Relaxed structures from a DFT study of an O vacancy near the interface of amorphous Al2O3 on amorphous SiO2

They can include metastable forms and reference structures, such as a clean host or a free molecule. Learned potentials proposed many of the starting structures, and made any amorphous part.

A periodic cell (Al52O147Si35), relaxed in r2SCAN:
234
Lattice="11 0 0 0 11 0 0 0 24.3453" pbc="T T T"
Al 2.388 8.398 0.049
Al 5.346 0.989 0.131
Al 2.493 2.898 0.148
O 2.869 6.326 0.203
Si 7.116 7.4 0.244
O 1.045 1.933 0.376
Si 8.884 5.128 0.404
O 4.199 8.672 0.384
O 4.07 2.152 0.515
Al 5.984 4.803 0.581
O 2.407 10.277 0.608
Al 0.904 0.195 0.768
Al 10.505 2.781 0.842
O 7.635 4.331 1.14
O 9.431 1.511 1.183
O 6.055 6.53 1.176
Al 9.842 7.743 1.23
O 8.081 8.291 1.248
O 9.541 6.013 1.636
Al 3.855 9.982 1.632
O 5.143 0.185 1.743
O 1.852 7.98 1.695
O 2.628 3.692 1.775
Al 2.374 6.298 1.937
O 5.425 4.099 2.079
Al 4.162 2.939 2.187
O 10.909 3.526 2.393
O 0.625 10.839 2.511
Al 8.505 1.252 2.578
O 10.508 8.51 2.604
Al 7.402 9.08 2.832
O 7.492 10.823 2.792
Al 5.421 6.766 2.914
O 5.785 8.459 2.946
Al 1.254 9.165 2.884
Al 7.123 4.1 2.998
Al 10.307 5.129 2.991
O 1.175 5.522 2.953
O 7.08 2.26 3.1
Al 1.504 3.671 3.203
O 3.675 6.424 3.187
O 3.068 9.846 3.194
Al 5.923 0.853 3.268
O 4.413 1.983 3.64
O 8.751 4.368 3.69
Al 0.322 0.852 3.922
O 1.651 1.981 3.899
O 6.362 5.608 3.924
O 9.604 1.346 3.972
O 8.374 8.373 4.092
O 10.157 6.252 4.325
Al 10.186 7.98 4.337
O 2.751 4.058 4.443
O 0.973 8.527 4.523
Al 3.861 10.263 4.701
O 5.544 10.819 4.686
Al 3.018 5.745 4.787
Al 3.154 2.327 4.996
Al 9.414 2.372 5.407
O 10.873 3.331 5.402
Al 9.127 5.18 5.351
O 0.248 10.879 5.457
O 2.993 0.52 5.607
O 3.553 8.784 5.637
O 4.404 5.695 5.816
Al 6.218 5.933 5.757
Al 7.88 8.207 5.808
O 7.996 6.38 6.007
Al 1.862 8.31 5.986
O 8.375 3.639 6.063
O 1.988 6.572 6.143
O 7.972 10.034 6.112
Al 6.499 0.023 6.23
O 6.098 7.721 6.171
O 9.833 8.337 6.187
Al 9.692 10.421 6.442
Al 1.592 0.139 6.591
O 6.553 1.663 6.609
O 9.502 1.232 6.736
O 3.538 2.948 6.691
O 10.289 5.478 6.738
Al 4.723 8.508 6.915
Al 10.994 3.932 7.02
O 6.103 4.591 7.024
Al 7.112 3.162 7.157
Al 4.342 4.547 7.267
O 5.592 9.989 7.264
O 1.68 9.505 7.362
Al 9.811 6.913 7.623
O 1.27 1.45 7.7
O 1.564 4.231 7.68
Al 1.85 5.942 7.88
Al 2.525 2.797 8.246
O 10.12 10.477 8.186
Al 10.51 1.312 8.332
O 3.569 5.893 8.332
O 10.14 3.112 8.37
O 0.459 6.975 8.463
O 8.743 8.123 8.517
O 3.992 8.756 8.546
O 8.708 5.703 8.765
O 7.371 3.295 8.958
O 4.261 3.631 8.979
Al 2.422 9.39 9.024
Al 5.7 9.625 9.009
Al 8.921 9.717 9.225
Al 8.992 4.051 9.34
O 7.315 10.417 9.314
Al 7.731 7.005 9.423
O 5.045 0.139 9.717
O 6.217 7.945 9.653
Al 5.845 3.67 9.829
O 1.933 2.721 9.935
O 2.42 10.863 9.98
Al 3.74 5.35 10.125
O 1.769 5.462 10.132
O 10.829 1.037 10.176
Al 0.682 6.885 10.241
O 1.901 8.212 10.315
O 5.639 5.314 10.393
Al 6.663 0.673 10.507
Al 1.574 1.24 10.823
O 9.502 9.877 10.838
O 8.29 1.247 10.924
O 9.805 4.166 10.883
O 5.913 2.43 11.104
O 4.014 6.87 11.15
Al 4.024 10.842 11.117
Si 9.643 0.424 11.203
Al 1.521 3.962 11.249
O 7.785 6.772 11.16
O 10.327 7.271 11.186
Al 5.871 6.996 11.26
Si 2.938 7.991 11.63
O 3.326 4.161 11.668
O 3.706 9.328 11.879
O 5.814 10.943 11.942
O 3.078 0.98 12.084
O 0.943 2.377 12.193
O 7.606 4.008 12.209
Si 9.068 7.096 12.159
Si 9.19 4.306 12.378
Si 6.443 2.999 12.589
O 0.908 4.978 12.557
O 10.184 0.628 12.714
O 1.995 7.399 12.781
O 6.045 7.789 12.836
O 9.273 5.765 13.049
O 8.615 8.272 13.167
Si 10.783 2.016 13.312
O 5.321 3.912 13.316
Si 3.712 4.046 13.265
O 9.732 3.209 13.401
Si 6.109 0.284 13.497
O 6.863 1.733 13.508
Si 1.638 5.991 13.546
Si 3.25 1.121 13.717
Si 7.124 8.461 13.826
O 3.131 2.71 14.001
O 3.07 5.325 14.026
O 6.94 10.074 14.117
O 4.67 0.52 14.193
O 2.151 0.235 14.488
O 0.66 6.378 14.744
O 0.154 1.753 14.853
O 7.101 7.845 15.324
Si 1.056 0.653 15.61
O 0.243 10.381 16.137
Si 10.973 6.504 16.179
O 9.795 5.415 16.431
O 10.341 7.982 16.376
O 1.79 1.341 16.848
Si 6.962 7.97 16.934
Si 10.67 9.32 17.213
O 1.147 6.306 17.259
O 5.447 7.512 17.32
O 8.143 1.125 17.555
O 7.783 6.703 17.568
O 1.796 3.791 17.667
Si 8.836 5.492 17.749
Si 7.869 10.469 17.916
O 8.195 3.977 17.953
O 3.193 8.423 17.956
O 9.375 9.898 17.963
Si 1.886 2.266 18.146
Si 1.91 5.296 18.237
O 3.457 5.791 18.234
Si 4.234 7.228 18.317
O 0.671 8.979 18.422
Si 8.008 2.453 18.551
O 3.318 1.997 18.856
O 9.772 6.053 18.96
Si 2.145 9.027 19.021
O 6.526 2.201 19.207
O 0.761 1.821 19.25
O 2.503 10.551 19.332
O 7.152 10.614 19.387
O 1.16 5.278 19.687
O 9.057 2.364 19.814
Si 3.305 0.798 19.947
O 4.694 7.324 19.884
Si 6.316 0.835 20.08
O 4.793 0.348 20.22
Si 10.694 5.727 20.253
O 2.284 8.113 20.355
Si 0.808 1.417 20.84
O 9.755 4.659 21.008
Si 3.613 7.528 21.082
O 2.4 1.3 21.223
Si 9.54 3.102 21.19
O 0.057 0.062 21.281
O 10.966 6.809 21.39
O 6.695 1.127 21.591
O 10.998 2.548 21.655
O 3.341 6.18 21.917
O 4.237 8.622 22.093
O 9.925 8.974 22.127
O 8.442 2.878 22.352
Si 10.169 10.508 22.539
Si 0.001 7.852 22.61
O 8.787 0.3 22.749
Si 7.712 1.493 22.771
O 1.515 8.323 22.929
O 2.471 4.055 23.253
Si 3.41 5.352 23.302
Si 5.037 9.132 23.365
O 5.099 10.703 23.384
O 6.456 8.35 23.5
O 4.943 4.897 23.598
O 7.986 6.21 23.875
O 10.467 7.341 24.049
O 10.885 10.473 23.971
O 6.856 1.722 24.119
O 9.976 4.133 24.204

A periodic cell (Al52O147Si35, charge +1, net moment 1 μB), relaxed in r2SCAN:
234
Lattice="11 0 0 0 11 0 0 0 24.3453" pbc="T T T"
Al 2.389 8.461 0.048
Al 5.328 1.021 0.114
Al 2.48 2.937 0.135
O 2.871 6.373 0.191
Si 7.132 7.458 0.232
O 1.022 1.974 0.346
O 4.193 8.748 0.296
Si 8.903 5.204 0.42
O 4.054 2.182 0.494
Al 5.991 4.845 0.573
O 2.388 10.331 0.601
Al 0.877 0.239 0.772
Al 10.499 2.841 0.842
O 7.649 4.386 1.117
O 9.414 1.573 1.166
O 6.075 6.575 1.157
Al 9.852 7.808 1.235
O 8.093 8.358 1.228
Al 3.847 10.017 1.614
O 5.138 0.209 1.715
O 9.531 6.09 1.659
O 1.884 8.038 1.697
O 2.626 3.727 1.756
Al 2.379 6.347 1.927
O 5.429 4.133 2.06
Al 4.161 2.973 2.169
O 10.908 3.564 2.401
O 0.619 10.892 2.514
Al 8.499 1.295 2.568
O 10.519 8.564 2.608
Al 7.403 9.124 2.819
O 7.487 10.865 2.778
O 1.183 5.564 2.938
Al 5.434 6.805 2.9
O 5.783 8.501 2.912
Al 1.259 9.22 2.884
Al 7.126 4.135 2.989
Al 10.315 5.176 2.987
O 7.075 2.301 3.092
Al 5.919 0.886 3.249
Al 1.511 3.707 3.188
O 3.69 6.457 3.168
O 3.069 9.894 3.18
O 4.41 2.009 3.617
O 8.752 4.41 3.679
Al 0.314 0.902 3.928
O 1.655 2.018 3.884
O 6.363 5.641 3.916
O 9.59 1.373 3.967
O 8.372 8.396 4.073
O 10.166 6.285 4.331
Al 10.192 8.014 4.329
O 2.764 4.089 4.422
O 0.975 8.57 4.515
Al 3.861 10.301 4.688
O 5.544 10.85 4.67
Al 3.035 5.774 4.76
Al 3.15 2.354 4.98
Al 9.123 5.202 5.339
Al 9.399 2.373 5.418
O 10.874 3.299 5.419
O 0.237 10.914 5.456
O 2.986 0.548 5.599
O 3.556 8.813 5.613
O 4.404 5.722 5.815
Al 6.217 5.953 5.753
Al 7.877 8.229 5.785
O 8.001 6.403 6.015
Al 1.871 8.339 5.963
O 8.369 3.659 6.057
O 1.988 6.597 6.1
O 6.097 7.745 6.142
O 7.965 10.049 6.104
Al 6.495 0.044 6.217
O 9.831 8.36 6.176
Al 9.687 10.431 6.44
Al 1.588 0.159 6.584
O 6.543 1.682 6.605
O 9.476 1.236 6.749
O 3.521 2.973 6.679
O 10.298 5.48 6.719
Al 4.723 8.528 6.887
Al 10.974 3.924 7.025
O 6.097 4.611 7.025
Al 7.104 3.179 7.152
Al 4.333 4.557 7.255
O 1.677 9.517 7.346
O 5.589 10.006 7.255
Al 9.811 6.919 7.592
O 1.261 1.456 7.709
O 1.54 4.237 7.684
Al 1.831 5.951 7.8
Al 2.51 2.809 8.241
O 10.118 10.479 8.188
Al 10.498 1.312 8.332
O 3.526 5.877 8.325
O 10.126 3.109 8.381
O 0.463 6.969 8.442
O 8.765 8.119 8.518
O 3.986 8.752 8.524
O 8.713 5.691 8.745
O 7.352 3.291 8.962
O 4.238 3.619 8.977
Al 2.411 9.378 9.005
Al 5.698 9.612 8.99
Al 8.932 9.71 9.228
Al 8.973 4.045 9.339
O 7.314 10.383 9.328
Al 7.741 6.995 9.39
O 6.209 7.905 9.598
O 5.047 0.114 9.726
Al 5.818 3.632 9.833
O 1.921 2.724 9.936
O 2.414 10.848 9.97
Al 3.694 5.315 10.108
O 10.818 1.028 10.182
O 1.741 5.444 10.19
Al 0.671 6.87 10.216
O 1.876 8.208 10.309
O 5.605 5.273 10.393
Al 6.662 0.633 10.518
Al 1.567 1.234 10.801
O 8.279 1.224 10.942
O 9.764 4.162 10.896
O 9.503 9.862 10.85
O 5.905 2.391 11.117
O 7.77 6.746 11.13
O 3.981 6.855 11.099
Al 4 10.812 11.099
Si 9.64 0.412 11.214
Al 5.828 6.947 11.167
O 10.323 7.244 11.188
Al 1.509 3.949 11.275
Si 2.917 7.971 11.613
O 3.321 4.13 11.685
O 3.679 9.309 11.882
O 5.82 10.88 11.952
O 3.082 0.975 12.063
Si 9.049 7.06 12.129
O 0.933 2.362 12.186
O 7.575 3.977 12.258
Si 9.158 4.285 12.389
Si 6.432 2.936 12.607
O 0.911 4.931 12.632
O 10.175 0.622 12.73
O 5.97 7.744 12.746
O 2.005 7.364 12.787
O 9.242 5.752 13.058
O 8.556 8.23 13.152
Si 10.779 2.017 13.307
Si 3.704 3.998 13.275
O 9.718 3.199 13.413
O 5.309 3.833 13.358
Si 6.072 0.226 13.508
O 6.854 1.661 13.526
Si 1.674 5.963 13.568
Si 3.222 1.09 13.694
Si 7.042 8.414 13.705
O 3.097 2.672 14.012
O 3.11 5.3 14.046
O 4.634 0.481 14.193
O 6.837 9.966 14.164
O 2.107 0.184 14.425
O 0.178 1.788 14.848
O 0.755 6.366 14.822
O 6.931 7.625 15.191
Si 1.033 0.626 15.554
O 0.13 10.399 16.05
Si 0.055 6.507 16.236
O 10.398 7.966 16.438
O 9.849 5.447 16.517
Si 6.642 7.066 16.594
O 1.815 1.214 16.818
O 5.21 6.807 17.137
Si 10.661 9.365 17.192
O 1.135 6.239 17.396
O 7.767 6.62 17.562
O 8.567 1.447 17.705
O 1.512 3.636 17.7
O 3.166 8.127 17.829
Si 8.968 5.536 17.864
O 9.297 9.866 17.901
Si 8.058 10.903 17.973
Si 1.781 2.111 18.136
O 8.264 4.115 18.085
Si 1.741 5.093 18.34
Si 4.072 6.883 18.323
O 3.319 5.462 18.411
O 0.755 9.15 18.36
Si 8.158 2.647 18.733
O 3.22 1.998 18.875
Si 2.256 8.972 18.888
O 9.737 6.162 19.128
O 2.912 10.412 19.087
O 0.691 1.522 19.202
O 6.621 2.363 19.189
O 7.337 10.878 19.453
O 1.011 5.098 19.782
O 4.691 7.188 19.791
Si 3.37 0.732 19.883
O 9.125 2.534 20.018
Si 6.406 1.047 20.137
O 4.896 0.547 20.26
O 2.345 8.12 20.269
Si 10.656 5.733 20.418
Si 0.786 1.335 20.83
Si 3.663 7.54 21.038
O 2.354 0.986 21.143
O 9.709 4.738 21.263
O 10.789 0.219 21.401
Si 9.727 3.148 21.396
O 0.282 2.701 21.536
O 0.096 6.841 21.451
O 6.799 1.457 21.614
O 3.354 6.237 21.916
O 4.359 8.668 21.953
O 9.945 8.954 22.139
O 8.846 2.635 22.636
Si 0.077 7.909 22.65
Si 10.021 10.478 22.637
O 8.527 0.04 22.884
Si 7.762 1.458 22.901
O 1.583 8.439 22.888
O 2.491 4.096 23.236
Si 3.423 5.397 23.302
Si 5.065 9.188 23.293
O 5.15 10.763 23.305
O 6.468 8.389 23.476
O 4.961 4.952 23.58
O 8.041 6.292 23.867
O 10.802 10.486 24.032
O 10.593 7.404 24.102
O 6.845 1.78 24.181
O 10.04 4.248 24.24

A periodic cell (Al52O147Si35, charge +1, net moment 1 μB), relaxed in r2SCAN:
234
Lattice="11 0 0 0 11 0 0 0 24.3453" pbc="T T T"
Al 2.405 8.445 0.045
Al 5.319 1.016 0.127
Al 2.491 2.963 0.144
O 2.877 6.382 0.186
Si 7.136 7.468 0.235
O 4.208 8.746 0.29
O 1.04 1.996 0.358
Si 8.908 5.211 0.419
O 4.06 2.195 0.502
Al 5.996 4.859 0.578
O 2.406 10.325 0.596
Al 0.908 0.252 0.75
Al 10.506 2.849 0.843
O 9.407 1.586 1.149
O 7.654 4.389 1.11
O 6.079 6.586 1.158
O 8.091 8.368 1.237
Al 9.843 7.813 1.255
Al 3.858 9.998 1.625
O 5.135 0.206 1.72
O 9.54 6.094 1.657
O 1.89 8.037 1.697
O 2.635 3.759 1.759
Al 2.383 6.343 1.93
O 5.435 4.148 2.064
Al 4.165 2.992 2.179
O 10.911 3.572 2.398
O 0.623 10.895 2.487
Al 8.501 1.306 2.561
O 10.52 8.577 2.614
Al 7.394 9.136 2.827
O 7.488 10.875 2.773
O 1.18 5.571 2.941
Al 5.432 6.815 2.906
O 5.769 8.516 2.901
Al 1.264 9.221 2.884
Al 7.128 4.145 2.995
Al 10.318 5.182 2.992
O 7.077 2.31 3.087
Al 1.51 3.715 3.194
O 3.69 6.461 3.172
O 3.067 9.896 3.185
Al 5.92 0.895 3.252
O 4.416 2.02 3.617
O 8.755 4.419 3.674
Al 0.322 0.902 3.911
O 9.602 1.386 3.949
O 1.662 2.021 3.872
O 6.369 5.653 3.914
O 8.365 8.401 4.072
O 10.164 6.297 4.329
Al 10.193 8.025 4.336
O 2.766 4.095 4.422
O 0.982 8.568 4.514
Al 3.863 10.301 4.693
O 5.545 10.854 4.667
Al 3.033 5.78 4.774
Al 3.155 2.359 4.98
Al 9.127 5.212 5.342
Al 9.411 2.388 5.403
O 10.88 3.329 5.399
O 0.244 10.917 5.439
O 2.989 0.554 5.593
O 3.557 8.813 5.614
O 4.41 5.729 5.813
Al 6.222 5.962 5.754
Al 7.88 8.238 5.791
O 8.374 3.665 6.045
O 8.004 6.412 6.014
Al 1.871 8.34 5.97
O 1.991 6.599 6.117
O 6.099 7.753 6.136
O 7.968 10.061 6.097
Al 6.497 0.051 6.218
O 9.832 8.375 6.172
Al 9.69 10.442 6.432
Al 1.589 0.164 6.577
O 6.549 1.69 6.597
O 9.491 1.249 6.73
O 3.53 2.978 6.672
O 10.299 5.491 6.719
Al 4.723 8.529 6.89
Al 10.987 3.939 7.015
O 6.104 4.616 7.017
Al 7.113 3.186 7.147
O 5.589 10.009 7.248
Al 4.341 4.564 7.257
O 1.677 9.526 7.343
Al 9.81 6.923 7.604
O 1.265 1.468 7.694
O 1.553 4.246 7.674
Al 1.838 5.959 7.835
Al 2.521 2.816 8.234
O 10.119 10.493 8.178
Al 10.504 1.325 8.325
O 3.544 5.888 8.325
O 10.132 3.122 8.367
O 0.458 6.984 8.449
O 8.76 8.132 8.51
O 3.984 8.758 8.521
O 8.719 5.707 8.748
O 7.364 3.306 8.953
O 4.251 3.626 8.965
Al 2.412 9.388 9.006
Al 5.703 9.621 8.987
Al 8.934 9.723 9.22
Al 8.985 4.058 9.335
O 7.319 10.401 9.312
Al 7.744 7.009 9.4
O 6.213 7.922 9.6
O 5.048 0.127 9.707
Al 5.829 3.652 9.825
O 1.924 2.735 9.922
O 2.418 10.864 9.958
Al 3.711 5.338 10.11
O 10.823 1.042 10.172
O 1.744 5.463 10.162
Al 0.663 6.889 10.228
O 1.876 8.222 10.311
O 5.611 5.293 10.388
Al 6.664 0.65 10.504
Al 1.573 1.246 10.791
O 9.512 9.874 10.839
O 8.286 1.235 10.929
O 9.789 4.172 10.885
O 5.913 2.401 11.097
O 7.771 6.758 11.136
O 3.984 6.874 11.102
Al 4.012 10.828 11.09
Si 9.645 0.422 11.204
Al 5.838 6.973 11.188
O 10.315 7.264 11.198
Al 1.512 3.965 11.253
Si 2.92 7.989 11.616
O 3.324 4.146 11.664
O 3.671 9.333 11.88
O 5.813 10.902 11.933
O 3.087 0.993 12.047
Si 9.041 7.084 12.149
O 0.94 2.378 12.174
O 7.589 3.983 12.22
Si 9.168 4.302 12.375
Si 6.446 2.946 12.586
O 0.921 4.951 12.606
O 10.185 0.634 12.719
O 5.973 7.776 12.749
O 2.004 7.383 12.789
O 9.252 5.758 13.053
O 8.546 8.233 13.177
Si 10.783 2.034 13.289
O 5.319 3.84 13.328
Si 3.717 4.012 13.254
O 9.721 3.211 13.401
Si 6.088 0.233 13.49
O 6.868 1.673 13.505
Si 1.687 5.969 13.553
Si 3.24 1.108 13.675
Si 7.028 8.399 13.779
O 3.103 2.689 13.996
O 3.124 5.311 14.022
O 6.863 9.997 14.146
O 4.648 0.504 14.177
O 2.121 0.202 14.413
O 0.181 1.806 14.837
O 0.772 6.334 14.821
O 6.886 7.707 15.247
Si 1.054 0.659 15.533
O 0.134 10.443 16.062
Si 0.088 6.48 16.237
Si 6.623 6.52 16.302
O 10.449 7.965 16.402
O 9.893 5.44 16.567
O 1.833 1.241 16.804
O 5.232 6.684 17.113
Si 10.761 9.332 17.148
O 1.177 6.271 17.401
O 7.743 6.646 17.498
O 1.559 3.67 17.691
O 8.703 1.467 17.815
O 3.227 8.1 17.819
Si 8.932 5.639 17.859
O 9.356 9.825 17.916
Si 1.814 2.148 18.113
O 8.323 4.156 18.143
Si 4.171 6.85 18.286
O 0.813 9.151 18.342
Si 8.538 0.029 18.446
Si 1.765 5.125 18.359
O 3.326 5.476 18.509
Si 8.186 2.736 18.798
O 3.241 1.993 18.872
Si 2.326 8.937 18.864
O 6.651 2.337 19.15
O 9.71 6.243 19.147
O 2.954 10.398 19.051
O 0.695 1.569 19.171
O 7.421 10.881 19.551
O 0.965 5.091 19.768
O 4.742 7.199 19.782
Si 3.382 0.711 19.855
O 9.106 2.499 20.094
O 4.926 0.532 20.228
Si 6.405 1.095 20.174
O 2.377 8.124 20.266
Si 10.632 5.759 20.405
Si 0.792 1.345 20.794
Si 3.709 7.533 21.01
O 2.35 0.957 21.108
O 9.696 4.735 21.244
O 10.728 0.228 21.259
Si 9.749 3.16 21.449
O 0.092 6.824 21.478
O 6.795 1.534 21.632
O 0.298 2.685 21.559
O 3.379 6.244 21.909
O 4.378 8.671 21.944
O 9.974 8.975 22.096
Si 0.085 7.923 22.648
Si 10.033 10.507 22.567
O 8.863 2.641 22.681
O 8.525 0.045 22.812
Si 7.771 1.468 22.927
O 1.589 8.444 22.891
O 2.504 4.106 23.231
Si 3.436 5.408 23.294
Si 5.074 9.193 23.286
O 5.156 10.772 23.295
O 6.484 8.406 23.476
O 4.971 4.956 23.581
O 8.048 6.303 23.87
O 10.854 10.598 23.924
O 10.572 7.467 24.105
O 6.85 1.756 24.202
O 10.053 4.263 24.236

A periodic cell (Al52O147Si35, charge -1, net moment 1 μB), relaxed in r2SCAN:
234
Lattice="11 0 0 0 11 0 0 0 24.3453" pbc="T T T"
Al 2.381 8.422 0.029
Al 5.312 1.005 0.111
Al 2.467 2.925 0.13
O 2.867 6.371 0.182
Si 7.11 7.443 0.229
O 4.182 8.728 0.325
O 1.013 1.955 0.365
Si 8.912 5.212 0.415
O 4.029 2.155 0.497
Al 6.009 4.827 0.554
O 2.378 10.322 0.596
Al 0.871 0.218 0.796
Al 10.497 2.841 0.852
O 7.666 4.377 1.121
O 9.395 1.593 1.181
O 6.062 6.557 1.164
Al 9.842 7.831 1.208
O 8.07 8.352 1.224
Al 3.83 10.01 1.604
O 5.125 0.198 1.723
O 9.521 6.109 1.659
O 1.857 8.018 1.685
O 2.622 3.72 1.756
Al 2.376 6.333 1.919
O 5.437 4.106 2.039
Al 4.158 2.96 2.155
O 10.902 3.552 2.417
O 0.628 10.872 2.538
Al 8.49 1.283 2.576
O 10.51 8.553 2.607
Al 7.394 9.104 2.822
O 7.48 10.848 2.782
O 1.172 5.555 2.922
Al 5.421 6.783 2.901
O 5.781 8.475 2.936
Al 1.255 9.192 2.888
Al 7.127 4.12 2.977
Al 10.309 5.176 2.972
O 7.071 2.285 3.106
Al 1.506 3.701 3.188
O 3.675 6.441 3.176
O 3.067 9.858 3.176
Al 5.909 0.874 3.252
O 4.405 2.006 3.612
O 8.75 4.408 3.668
Al 0.315 0.889 3.939
O 1.656 2.005 3.875
O 6.352 5.614 3.906
O 9.588 1.35 3.971
O 8.367 8.374 4.071
O 10.172 6.266 4.333
Al 10.187 7.994 4.327
O 2.743 4.082 4.43
O 0.98 8.531 4.519
Al 3.856 10.262 4.686
O 5.533 10.833 4.669
Al 3.02 5.763 4.786
Al 3.144 2.336 4.97
Al 9.123 5.178 5.333
Al 9.402 2.343 5.427
O 10.881 3.263 5.419
O 0.235 10.888 5.454
O 2.978 0.518 5.581
O 3.549 8.778 5.614
Al 6.215 5.928 5.742
O 4.405 5.7 5.811
Al 7.878 8.203 5.788
O 8.367 3.631 6.036
O 7.997 6.377 5.997
Al 1.861 8.302 5.985
O 6.096 7.719 6.135
O 7.96 10.026 6.095
Al 6.489 0.015 6.219
O 1.99 6.567 6.152
O 9.827 8.344 6.167
Al 9.683 10.4 6.442
Al 1.589 0.129 6.581
O 6.549 1.656 6.594
O 3.53 2.94 6.657
O 10.292 5.449 6.713
O 9.473 1.205 6.751
Al 4.718 8.492 6.891
Al 10.995 3.905 7.018
O 6.102 4.579 6.996
Al 7.111 3.154 7.143
O 5.582 9.974 7.249
Al 4.341 4.525 7.253
O 1.676 9.496 7.349
Al 9.807 6.878 7.611
O 1.266 1.434 7.69
O 1.565 4.207 7.666
Al 1.844 5.916 7.9
Al 2.532 2.775 8.234
O 10.12 10.449 8.181
Al 10.508 1.287 8.336
O 3.567 5.843 8.328
O 10.134 3.087 8.36
O 0.442 6.951 8.453
O 8.747 8.094 8.498
O 3.975 8.72 8.514
O 8.712 5.671 8.732
O 7.367 3.28 8.939
O 4.264 3.563 8.94
Al 2.416 9.368 9.018
Al 5.696 9.578 8.994
Al 8.929 9.681 9.225
Al 8.988 4.025 9.333
O 7.313 10.356 9.313
Al 7.734 6.969 9.398
O 6.204 7.88 9.583
O 5.04 0.08 9.71
Al 5.833 3.612 9.822
O 1.925 2.697 9.915
O 2.42 10.845 9.959
Al 3.722 5.306 10.122
O 1.74 5.438 10.1
O 10.833 1.009 10.167
Al 0.65 6.863 10.242
O 1.873 8.189 10.298
O 5.606 5.256 10.371
Al 6.659 0.61 10.512
Al 1.581 1.217 10.815
O 9.528 9.839 10.829
O 8.295 1.19 10.902
O 9.819 4.141 10.863
O 5.921 2.349 11.069
O 7.759 6.704 11.122
O 3.98 6.841 11.094
Al 4.028 10.807 11.124
Si 9.654 0.386 11.2
Al 1.502 3.936 11.232
Al 5.844 6.943 11.206
O 10.282 7.238 11.171
O 3.316 4.125 11.63
Si 2.917 7.955 11.613
O 3.665 9.299 11.864
O 5.795 10.887 11.937
O 3.057 0.939 12.083
O 7.607 3.926 12.137
O 0.936 2.36 12.167
Si 9.02 7.056 12.152
Si 9.176 4.267 12.354
O 0.913 4.954 12.544
Si 6.464 2.908 12.566
O 10.204 0.599 12.705
O 5.973 7.782 12.72
O 1.973 7.362 12.761
O 9.254 5.718 13.026
O 8.529 8.209 13.149
O 5.324 3.811 13.249
Si 3.731 4.002 13.231
Si 10.788 1.999 13.296
O 9.717 3.17 13.373
Si 6.104 0.198 13.505
O 6.892 1.639 13.473
Si 1.67 5.944 13.538
Si 3.24 1.099 13.721
Si 7.016 8.33 13.836
O 3.108 2.691 13.975
O 3.121 5.304 13.964
O 6.872 9.962 14.124
O 4.664 0.508 14.176
O 2.151 0.227 14.521
O 0.181 1.776 14.832
O 0.756 6.264 14.795
O 6.888 7.625 15.243
Si 1.011 0.633 15.607
O 0.127 10.379 16.041
Si 6.471 6.213 16.134
Si 0.057 6.444 16.218
O 10.446 7.926 16.315
O 9.903 5.371 16.523
O 1.679 1.251 16.918
O 5.207 6.865 17.096
Si 10.631 9.286 17.131
O 1.181 6.283 17.358
O 7.627 6.448 17.403
O 1.625 3.71 17.735
Si 8.853 5.54 17.768
O 9.206 9.721 17.769
O 3.188 8.244 17.89
O 8.795 1.319 17.953
O 8.435 4.013 18.131
Si 1.801 2.192 18.2
Si 4.183 6.982 18.263
O 0.707 9.118 18.338
Si 1.781 5.191 18.365
O 3.315 5.608 18.548
Si 8.239 2.599 18.792
Si 8.862 10.908 18.822
O 3.268 1.972 18.855
Si 2.2 8.975 18.926
O 9.653 6.216 19.044
O 6.683 2.27 19.168
O 2.702 10.457 19.3
O 0.734 1.726 19.36
O 7.407 10.787 19.605
O 0.94 5.156 19.759
O 4.718 7.29 19.807
Si 3.377 0.764 19.931
Si 6.431 0.985 20.137
O 4.914 0.466 20.208
O 9.087 2.5 20.184
Si 10.562 5.811 20.314
O 2.287 8.09 20.298
Si 0.868 1.495 20.973
Si 3.646 7.529 20.994
O 2.468 1.23 21.235
O 9.662 4.823 21.237
O 10.979 6.934 21.365
Si 9.672 3.253 21.477
O 0.037 0.269 21.6
O 6.71 1.476 21.642
O 0.211 2.777 21.729
O 3.352 6.224 21.904
O 4.26 8.648 22.01
O 9.909 9.057 22.148
Si 10.997 7.937 22.604
O 8.684 2.855 22.7
Si 10.071 10.556 22.693
O 8.618 0.233 22.844
Si 7.716 1.568 22.886
O 1.501 8.432 22.921
O 2.484 4.092 23.248
Si 3.42 5.392 23.28
Si 5.031 9.163 23.296
O 5.132 10.737 23.327
O 6.441 8.37 23.475
O 4.952 4.937 23.586
O 7.998 6.262 23.868
O 10.477 7.386 24.039
O 6.813 1.79 24.207
O 10.72 10.435 24.162
O 10.083 4.274 24.273
